Relaxed structures from a DFT study of Sb on Ti's site in TiO2 (I41/amd)

They can include metastable forms and reference structures, such as a clean host or a free molecule. Learned potentials proposed many of the starting structures, and made any amorphous part.

A periodic cell (O108SbTi53, charge +1), relaxed in HSE06:
162
Lattice="-3.7593 7.5187 9.5863 -7.5187 3.7593 -9.5863 -13.1577 -1.8797 4.7931" pbc="T T T"
Ti -9.394 3.782 -7.178
O -11.278 3.762 -6.767
O -7.52 3.76 -6.767
O -13.157 3.755 -5.212
O -9.399 3.761 -5.208
Ti -11.282 3.739 -4.8
Ti -15.036 3.758 -4.793
Ti -7.519 3.757 -4.788
O -18.789 1.885 -4.364
O -15.035 1.878 -4.374
O -11.276 1.877 -4.375
O -7.518 1.879 -4.373
O -3.759 1.882 -4.375
O -11.279 5.638 -4.371
O -7.52 5.638 -4.374
O -18.799 3.763 -2.809
O -15.042 3.758 -2.816
O -11.282 3.753 -2.815
O -7.518 3.758 -2.815
O -11.28 7.49 -2.819
Ti -18.798 1.899 -2.385
Ti -15.042 1.881 -2.396
Ti -11.275 1.865 -2.39
Ti -7.518 1.881 -2.394
Ti -3.763 1.882 -2.396
Ti -15.039 5.635 -2.397
Ti -11.276 5.597 -2.372
Ti -7.517 5.636 -2.396
O -16.919 1.881 -1.975
O -13.16 1.88 -1.975
O -9.4 1.88 -1.977
O -5.641 1.882 -1.976
O -16.917 5.638 -1.975
O -13.163 5.631 -1.971
O -9.397 5.629 -1.973
O -18.797 1.883 -0.416
O -15.038 1.88 -0.419
O -11.28 1.877 -0.421
O -7.521 1.878 -0.42
O -3.762 1.879 -0.417
O -18.797 5.639 -0.419
O -15.04 5.64 -0.417
O -11.279 5.638 -0.42
O -7.518 5.639 -0.418
O -11.279 9.399 -0.425
Ti -16.918 1.883 0.002
Ti -13.162 1.901 -0.009
Ti -9.399 1.883 -0.002
Ti -5.644 1.88 -0.001
Ti -1.892 1.882 -0.001
Ti -20.675 5.63 0
Ti -16.921 5.638 0.003
Ti -13.17 5.644 -0.002
Ti -9.391 5.637 0.001
Ti -13.223 9.403 0.06
O -13.159 0 0.421
O -9.4 0.001 0.418
O -5.64 -0.001 0.42
O -1.887 0.005 0.43
O -16.916 3.76 0.421
O -13.158 3.761 0.42
O -9.4 3.759 0.42
O -5.644 3.759 0.416
O -16.915 7.52 0.422
O -13.163 7.515 0.43
O -9.393 7.514 0.428
O -16.921 1.88 1.977
O -13.16 1.884 1.978
O -9.398 1.879 1.976
O -5.642 1.88 1.976
O -1.879 1.885 1.983
O -20.667 5.636 1.974
O -16.918 5.64 1.978
O -13.159 5.636 1.984
O -9.406 5.635 1.982
O -5.641 5.639 1.975
O -16.919 9.399 1.976
O -13.164 9.399 1.986
O -9.397 9.399 1.985
Ti -13.156 0.039 2.423
Ti -9.396 0 2.398
Ti -5.641 0.004 2.397
Ti -9.405 3.75 2.396
Ti -16.919 3.757 2.395
Ti -13.157 3.766 2.406
Ti -5.659 3.76 2.386
Ti -20.635 7.516 2.373
Ti -16.903 7.515 2.391
Ti -13.151 7.504 2.407
Ti -9.406 7.497 2.402
O -15.042 0.01 2.822
O -11.275 0.011 2.822
O -7.518 0.004 2.817
O -18.797 3.758 2.816
O -15.039 3.759 2.817
O -11.28 3.757 2.817
O -7.524 3.761 2.81
O -3.761 3.758 2.809
O -22.529 7.52 2.82
O -18.791 7.522 2.816
O -15.036 7.519 2.818
O -11.28 7.521 2.818
O -7.525 7.517 2.811
O -13.158 -0.002 4.374
O -9.396 -0.004 4.375
O -16.917 3.758 4.374
O -13.157 3.757 4.374
O -9.399 3.754 4.372
O -5.645 3.75 4.364
O -20.676 7.519 4.373
O -16.916 7.515 4.376
O -13.157 7.514 4.378
O -9.399 7.514 4.375
Ti -3.763 3.697 4.733
Ti -11.27 0.003 4.796
Ti -18.795 3.759 4.789
Ti -15.042 3.757 4.786
Ti -11.277 3.758 4.794
Ti -7.523 3.75 4.791
Ti -18.777 7.522 4.801
Ti -15.034 7.514 4.794
Ti -11.276 7.522 4.801
Ti -7.522 7.53 4.794
Ti -22.494 7.522 4.854
O -15.034 1.88 5.212
O -11.274 1.879 5.215
O -7.516 1.876 5.212
O -18.8 5.639 5.209
O -15.033 5.637 5.21
O -11.277 5.638 5.213
O -7.518 5.638 5.213
O -3.761 5.639 5.219
O -15.04 3.76 6.769
O -11.276 3.76 6.77
O -7.532 3.756 6.765
O -18.8 7.518 6.768
O -15.038 7.517 6.769
O -11.279 7.519 6.77
O -7.53 7.522 6.765
Ti -15.016 1.887 7.185
Ti -11.27 1.885 7.191
Ti -18.82 5.633 7.179
Ti -15.023 5.631 7.18
Ti -11.286 5.638 7.182
Ti -7.559 5.637 7.164
Sb -3.76 5.638 7.19
O -13.154 1.886 7.605
O -16.919 5.645 7.601
O -13.156 5.639 7.603
O -9.404 5.64 7.61
O -5.668 5.64 7.613
O -15.034 1.873 9.159
O -18.803 5.645 9.157
O -15.035 5.644 9.157
O -11.28 5.639 9.167
O -7.52 5.639 9.166
Ti -16.922 5.704 9.527
Ti -13.164 5.65 9.589
Ti -9.421 5.642 9.596
O -13.158 3.759 10.007
O -13.15 5.643 11.558
O -16.919 5.666 11.56

A periodic cell (O108SbTi53, charge +1), relaxed in DD-r2SCAN (16.6% exact exchange):
162
Lattice="-3.7584 7.5168 9.5413 -7.5168 3.7584 -9.5413 -13.1544 -1.8792 4.7706" pbc="T T T"
Ti -9.392 3.781 -7.144
O -11.276 3.761 -6.741
O -7.518 3.76 -6.742
O -13.154 3.756 -5.18
O -9.397 3.762 -5.176
Ti -11.279 3.739 -4.776
Ti -15.033 3.757 -4.77
Ti -7.517 3.756 -4.765
O -15.032 1.878 -4.36
O -11.273 1.877 -4.361
O -7.517 1.879 -4.359
O -3.759 1.881 -4.361
O -11.277 5.638 -4.356
O -7.518 5.637 -4.36
O -18.785 1.884 -4.35
O -18.794 3.763 -2.789
O -15.038 3.757 -2.796
O -11.279 3.753 -2.795
O -7.517 3.758 -2.795
O -11.277 7.493 -2.796
Ti -18.794 1.899 -2.374
Ti -15.038 1.88 -2.385
Ti -11.273 1.865 -2.379
Ti -7.516 1.881 -2.382
Ti -3.762 1.882 -2.385
Ti -15.035 5.634 -2.386
Ti -11.274 5.599 -2.362
Ti -7.516 5.636 -2.385
O -16.914 1.881 -1.972
O -13.156 1.88 -1.973
O -9.398 1.88 -1.975
O -5.639 1.882 -1.973
O -16.913 5.637 -1.972
O -13.159 5.631 -1.969
O -9.395 5.629 -1.971
O -18.793 1.883 -0.406
O -15.034 1.879 -0.41
O -11.278 1.876 -0.411
O -7.519 1.877 -0.41
O -3.761 1.879 -0.408
O -18.792 5.639 -0.41
O -15.036 5.639 -0.408
O -11.276 5.637 -0.41
O -7.517 5.638 -0.41
O -11.276 9.398 -0.418
Ti -16.913 1.883 0.002
Ti -13.159 1.9 -0.008
Ti -9.396 1.882 -0.001
Ti -5.642 1.879 -0.001
Ti -1.891 1.882 0
Ti -20.67 5.63 0
Ti -16.916 5.637 0.002
Ti -13.165 5.643 -0.001
Ti -9.389 5.636 0.002
Ti -13.217 9.401 0.06
O -13.155 -0.001 0.414
O -9.398 0.001 0.409
O -5.638 0 0.411
O -1.885 0.006 0.421
O -16.911 3.76 0.412
O -13.155 3.76 0.412
O -9.398 3.758 0.411
O -5.642 3.759 0.408
O -16.91 7.519 0.412
O -13.159 7.514 0.421
O -9.392 7.513 0.419
O -16.916 1.88 1.974
O -13.157 1.883 1.975
O -9.396 1.878 1.973
O -5.64 1.88 1.974
O -1.879 1.885 1.981
O -20.663 5.636 1.972
O -16.914 5.639 1.976
O -13.156 5.635 1.981
O -9.403 5.633 1.979
O -5.64 5.638 1.972
O -16.914 9.397 1.974
O -13.161 9.398 1.984
O -9.396 9.397 1.982
Ti -13.153 0.037 2.41
Ti -9.393 0 2.387
Ti -5.64 0.004 2.386
Ti -9.403 3.749 2.385
Ti -16.915 3.757 2.384
Ti -13.155 3.765 2.394
Ti -5.658 3.759 2.375
Ti -20.633 7.515 2.363
Ti -16.899 7.514 2.38
Ti -13.148 7.502 2.396
Ti -9.404 7.496 2.391
O -15.038 0.01 2.802
O -11.273 0.011 2.802
O -7.516 0.004 2.797
O -18.792 3.758 2.796
O -15.035 3.758 2.796
O -11.277 3.756 2.797
O -7.522 3.76 2.79
O -3.76 3.758 2.789
O -22.527 7.518 2.797
O -18.787 7.52 2.796
O -15.033 7.517 2.798
O -11.277 7.519 2.798
O -7.523 7.516 2.791
O -13.155 -0.001 4.361
O -9.394 -0.003 4.361
O -16.914 3.758 4.36
O -13.155 3.757 4.36
O -9.397 3.754 4.359
O -5.643 3.751 4.351
O -20.672 7.518 4.357
O -16.912 7.514 4.362
O -13.154 7.513 4.364
O -9.397 7.513 4.362
Ti -3.762 3.698 4.711
Ti -11.268 0.003 4.773
Ti -18.791 3.758 4.766
Ti -15.038 3.756 4.763
Ti -11.275 3.757 4.771
Ti -7.521 3.75 4.769
Ti -22.491 7.52 4.831
Ti -18.773 7.52 4.777
Ti -15.03 7.513 4.771
Ti -11.274 7.521 4.779
Ti -7.52 7.528 4.772
O -15.03 1.88 5.18
O -11.272 1.879 5.184
O -7.514 1.877 5.181
O -18.796 5.638 5.178
O -15.03 5.636 5.178
O -11.275 5.637 5.182
O -7.516 5.637 5.181
O -3.761 5.638 5.19
O -15.037 3.76 6.744
O -11.273 3.76 6.745
O -7.528 3.755 6.741
O -18.795 7.517 6.742
O -15.035 7.515 6.744
O -11.276 7.517 6.746
O -7.527 7.52 6.741
Ti -18.815 5.632 7.145
Ti -15.02 5.631 7.147
Ti -11.282 5.637 7.148
Ti -7.554 5.636 7.132
Ti -15.013 1.887 7.151
Ti -11.267 1.885 7.157
Sb -3.759 5.637 7.157
O -13.151 1.885 7.563
O -16.915 5.643 7.559
O -13.153 5.638 7.561
O -9.401 5.639 7.567
O -5.662 5.639 7.568
O -15.03 1.874 9.123
O -18.798 5.643 9.122
O -15.031 5.641 9.121
O -11.277 5.638 9.131
O -7.517 5.638 9.129
Ti -13.16 5.648 9.544
Ti -16.918 5.7 9.483
Ti -9.418 5.641 9.551
O -13.155 3.759 9.953
O -13.148 5.641 11.511
O -16.915 5.662 11.516

A periodic cell (O108SbTi53, charge +1), relaxed in r2SCAN:
162
Lattice="-3.7774 7.5549 9.5809 -7.5549 3.7774 -9.5809 -13.221 -1.8887 4.7904" pbc="T T T"
Ti -9.439 3.8 -7.173
O -11.333 3.779 -6.773
O -7.556 3.781 -6.773
O -13.22 3.774 -5.198
O -9.445 3.781 -5.194
Ti -15.109 3.776 -4.79
Ti -11.337 3.758 -4.796
Ti -7.556 3.776 -4.784
O -18.879 1.894 -4.371
O -15.107 1.887 -4.382
O -11.329 1.886 -4.382
O -7.554 1.889 -4.381
O -3.777 1.891 -4.383
O -11.334 5.665 -4.378
O -7.555 5.665 -4.382
O -18.889 3.782 -2.797
O -15.116 3.776 -2.804
O -11.337 3.771 -2.802
O -7.555 3.777 -2.803
O -11.335 7.527 -2.808
Ti -18.888 1.908 -2.383
Ti -15.114 1.89 -2.395
Ti -11.33 1.873 -2.388
Ti -7.553 1.89 -2.392
Ti -3.78 1.891 -2.395
Ti -11.33 5.625 -2.371
Ti -15.11 5.662 -2.395
Ti -7.553 5.664 -2.395
O -17 1.889 -1.984
O -13.223 1.891 -1.984
O -9.445 1.89 -1.987
O -5.668 1.892 -1.985
O -16.998 5.666 -1.983
O -13.226 5.658 -1.98
O -9.442 5.657 -1.982
O -18.888 1.892 -0.404
O -15.11 1.889 -0.408
O -11.335 1.884 -0.41
O -7.557 1.887 -0.409
O -3.781 1.887 -0.406
O -18.887 5.668 -0.408
O -15.112 5.666 -0.406
O -11.333 5.668 -0.409
O -7.555 5.665 -0.408
O -11.333 9.445 -0.415
Ti -17 1.893 0.002
Ti -13.226 1.911 -0.009
Ti -9.444 1.892 -0.001
Ti -5.671 1.889 -0.001
Ti -1.901 1.892 0
Ti -20.775 5.658 0
Ti -17.003 5.666 0.003
Ti -13.233 5.673 -0.001
Ti -9.436 5.665 0.002
Ti -13.286 9.449 0.062
O -13.223 0 0.412
O -9.444 0.002 0.407
O -5.667 0 0.409
O -1.895 0.006 0.42
O -16.998 3.779 0.41
O -13.22 3.779 0.41
O -9.446 3.777 0.409
O -5.67 3.778 0.406
O -16.995 7.557 0.411
O -13.227 7.552 0.42
O -9.437 7.55 0.418
O -17.002 1.89 1.986
O -13.224 1.893 1.987
O -9.444 1.888 1.985
O -5.667 1.89 1.985
O -1.891 1.895 1.993
O -20.767 5.664 1.983
O -17 5.667 1.988
O -13.223 5.664 1.993
O -9.45 5.662 1.991
O -5.671 5.667 1.984
O -17.001 9.445 1.986
O -13.225 9.445 1.997
O -9.448 9.444 1.995
Ti -13.219 0.038 2.421
Ti -9.44 0 2.397
Ti -5.668 0.004 2.396
Ti -17 3.775 2.394
Ti -13.22 3.784 2.404
Ti -9.45 3.768 2.395
Ti -5.686 3.778 2.385
Ti -13.214 7.54 2.406
Ti -9.452 7.533 2.401
Ti -20.736 7.552 2.372
Ti -16.984 7.551 2.39
O -15.114 0.011 2.81
O -11.329 0.012 2.81
O -7.554 0.006 2.805
O -18.887 3.777 2.804
O -15.111 3.777 2.804
O -11.334 3.775 2.805
O -7.56 3.779 2.798
O -3.779 3.781 2.796
O -22.638 7.557 2.81
O -18.881 7.559 2.804
O -15.108 7.558 2.807
O -11.335 7.556 2.807
O -7.562 7.556 2.799
O -13.221 -0.004 4.382
O -9.441 -0.004 4.383
O -16.999 3.776 4.382
O -13.221 3.776 4.382
O -9.444 3.773 4.38
O -5.673 3.768 4.372
O -13.22 7.55 4.386
O -9.445 7.55 4.384
O -20.776 7.556 4.379
O -16.997 7.551 4.383
Ti -3.782 3.716 4.729
Ti -11.324 0.003 4.793
Ti -18.886 3.778 4.786
Ti -15.115 3.775 4.783
Ti -11.332 3.777 4.791
Ti -7.559 3.769 4.789
Ti -18.868 7.559 4.797
Ti -15.106 7.551 4.791
Ti -11.331 7.559 4.799
Ti -7.558 7.567 4.792
Ti -22.604 7.559 4.853
O -15.105 1.889 5.198
O -11.329 1.888 5.202
O -7.551 1.886 5.199
O -18.891 5.667 5.195
O -15.105 5.665 5.196
O -11.331 5.665 5.2
O -7.552 5.666 5.2
O -3.779 5.666 5.207
O -15.112 3.779 6.775
O -11.331 3.779 6.777
O -7.568 3.774 6.772
O -18.889 7.555 6.774
O -15.113 7.553 6.775
O -11.333 7.556 6.778
O -7.567 7.559 6.772
Ti -15.088 1.896 7.181
Ti -11.323 1.895 7.187
Ti -18.911 5.66 7.174
Ti -15.096 5.658 7.176
Ti -11.339 5.665 7.178
Ti -7.594 5.664 7.161
Sb -3.777 5.666 7.186
O -13.217 1.895 7.591
O -17.001 5.669 7.585
O -13.219 5.668 7.589
O -9.449 5.668 7.595
O -5.694 5.667 7.6
O -15.106 1.881 9.164
O -18.894 5.672 9.162
O -15.107 5.671 9.162
O -11.335 5.664 9.172
O -7.556 5.667 9.17
Ti -17.005 5.731 9.52
Ti -13.228 5.678 9.583
Ti -9.467 5.67 9.591
O -13.224 3.778 9.991
O -17 5.693 11.563
O -13.214 5.671 11.562
